Relaxed structures from a DFT study of one Cs atom on free-standing monolayer 1H-NbS2 with one S vacancy in the upper face

They can include metastable forms and reference structures, such as a clean host or a free molecule. Learned potentials proposed many of the starting structures, and made any amorphous part.

A slab (CsNb16S31), relaxed in rev-vdW-DF2:
48
Lattice="13.3287 0 0 -6.6643 11.543 0 0 0 17" pbc="T T F"
S 9.936 0.003 5.577
S 1.692 2.925 5.565
S 5.024 2.892 5.612
S 8.302 2.893 5.618
S 11.624 2.924 5.574
S 6.669 5.737 5.604
S -0.005 5.755 5.622
S -4.969 8.606 5.557
S 4.972 8.615 5.559
S -1.67 8.666 5.613
S 1.675 8.665 5.619
S -3.267 11.539 5.556
S 6.666 0.006 5.67
S 3.343 5.761 5.661
S 9.982 5.757 5.658
S 6.65 11.54 6.153
Nb 1.89 1.056 7.099
Nb 11.442 1.082 7.137
Nb 6.678 9.363 7.115
Nb 4.984 1.009 7.2
Nb 8.345 1.013 7.207
Nb -0.005 3.815 7.155
Nb 3.368 3.795 7.184
Nb 6.657 3.848 7.203
Nb 9.954 3.804 7.2
Nb -1.662 6.749 7.172
Nb 1.648 6.749 7.17
Nb 5.068 6.732 7.178
Nb 8.274 6.722 7.19
Nb -3.346 9.618 7.16
Nb 0.001 9.591 7.193
Nb 3.354 9.624 7.166
S 1.642 2.846 8.744
S -0.016 5.752 8.734
S 3.353 5.775 8.712
S 9.993 5.773 8.729
S -1.689 8.663 8.75
S -3.354 11.523 8.749
S -0.004 11.537 8.74
S -1.648 2.877 8.763
S 5.004 2.89 8.795
S 8.311 2.896 8.794
S 6.665 5.761 8.785
S -4.995 8.676 8.752
S 1.69 8.658 8.755
S 5.007 8.677 8.751
S 3.347 11.524 8.763
Cs 1.734 4.918 11.444

A slab (CsNb16S31), relaxed in rev-vdW-DF2:
48
Lattice="13.3287 0 0 -6.6643 11.543 0 0 0 17" pbc="T T F"
S 3.42 0.033 5.937
S 9.905 0.036 5.944
S -1.709 3.006 5.944
S 1.703 3.006 5.94
S -4.949 8.626 5.938
S 4.947 8.626 5.941
S 5.022 2.946 6.032
S 8.296 2.946 6.033
S 0 5.813 6.028
S 6.659 5.781 6.033
S -1.665 8.697 6.026
S 1.665 8.697 6.027
S 6.662 0.049 6.08
S -3.342 5.809 6.081
S 3.337 5.809 6.084
S -0.006 0.042 6.506
Nb 1.893 1.127 7.433
Nb 11.433 1.134 7.444
Nb 6.669 9.399 7.436
Nb -0.002 3.871 7.549
Nb -3.341 9.665 7.549
Nb 4.982 1.056 7.607
Nb 8.343 1.057 7.609
Nb 3.363 3.85 7.611
Nb 9.954 3.849 7.608
Nb 6.657 3.892 7.628
Nb -1.644 6.784 7.605
Nb 1.644 6.788 7.608
Nb 5.046 6.768 7.611
Nb 8.275 6.761 7.607
Nb 0.003 9.635 7.605
Nb 3.345 9.668 7.551
S 3.272 0.033 9.134
S 6.661 0.044 9.147
S 10.05 0.034 9.139
S -1.633 2.882 9.139
S 1.625 2.874 9.136
S -3.336 5.813 9.147
S -5.02 8.753 9.136
S 5.021 8.758 9.138
S 5 2.93 9.206
S 8.319 2.932 9.203
S -0.002 5.769 9.16
S 3.331 5.812 9.15
S 6.661 5.808 9.206
S -1.701 8.718 9.158
S 1.701 8.721 9.161
Cs 0.002 0.032 11.063

A slab (CsNb16S31), relaxed in rev-vdW-DF2:
48
Lattice="13.3287 0 0 -6.6643 11.543 0 0 0 17" pbc="T T F"
Cs 5.687 10.997 5.713
S 3.372 0 8.086
S 6.669 0.009 8.15
S 9.959 0.005 8.095
S 1.692 2.908 8.086
S 5.019 2.894 8.095
S 8.314 2.893 8.096
S 11.653 2.896 8.082
S 0.01 5.745 8.112
S 6.666 5.748 8.094
S 9.992 5.764 8.14
S -4.986 8.635 8.08
S 4.99 8.616 8.092
S -1.675 8.664 8.114
S 1.69 8.661 8.114
S 3.348 5.762 8.152
S 0.008 0.002 8.827
Nb 4.989 1.016 9.692
Nb 8.345 1.016 9.697
Nb 1.922 1.096 9.703
Nb 11.431 1.103 9.724
Nb 0.006 3.825 9.679
Nb 3.376 3.801 9.694
Nb 6.663 3.847 9.678
Nb 9.964 3.804 9.683
Nb -1.641 6.732 9.678
Nb 1.656 6.737 9.686
Nb 5.057 6.715 9.698
Nb 8.282 6.718 9.683
Nb 6.682 9.34 9.719
Nb -3.334 9.622 9.679
Nb 0.011 9.597 9.684
Nb 3.346 9.622 9.686
S -3.33 5.768 11.212
S 0.004 5.752 11.245
S 3.339 5.766 11.224
S -1.67 8.655 11.242
S 1.683 8.658 11.248
S 0.002 11.541 11.222
S -1.657 2.916 11.287
S 1.661 2.906 11.285
S 5.024 2.896 11.276
S 8.316 2.901 11.269
S 6.674 5.746 11.271
S -4.961 8.642 11.286
S 4.977 8.65 11.285
S -3.305 11.518 11.285
S 3.313 11.519 11.287

A slab (CsNb16S31), relaxed in rev-vdW-DF2:
48
Lattice="13.3287 0 0 -6.6643 11.543 0 0 0 17" pbc="T T F"
Cs -0.008 1.136 5.713
S 3.35 0.022 8.081
S 6.661 0.029 8.141
S 9.973 0.024 8.084
S 1.691 2.935 8.094
S 5.012 2.917 8.094
S 8.307 2.918 8.095
S 11.631 2.937 8.095
S 0 5.769 8.116
S 6.66 5.771 8.095
S -4.986 8.645 8.087
S 4.985 8.645 8.088
S -1.684 8.683 8.115
S 1.685 8.683 8.114
S 3.341 5.783 8.153
S 9.982 5.784 8.15
S -0.005 0.013 8.828
Nb 4.981 1.034 9.684
Nb 8.343 1.035 9.684
Nb 1.909 1.106 9.72
Nb 11.417 1.113 9.723
Nb 3.372 3.826 9.699
Nb 9.947 3.829 9.697
Nb -0.003 3.853 9.686
Nb 6.656 3.872 9.679
Nb 5.053 6.74 9.695
Nb 8.27 6.736 9.693
Nb -1.651 6.756 9.684
Nb 1.652 6.761 9.687
Nb 6.669 9.351 9.706
Nb -3.344 9.64 9.681
Nb 0.005 9.62 9.679
Nb 3.348 9.646 9.679
S 6.661 0.021 11.214
S -3.338 5.791 11.223
S -0.001 5.777 11.247
S 3.333 5.79 11.225
S -1.674 8.682 11.243
S 1.676 8.685 11.245
S -1.663 2.935 11.285
S 1.654 2.929 11.285
S 5.018 2.911 11.274
S 8.302 2.912 11.271
S 6.661 5.765 11.278
S -4.97 8.666 11.287
S 4.97 8.672 11.287
S -3.307 11.539 11.287
S 3.302 11.541 11.285
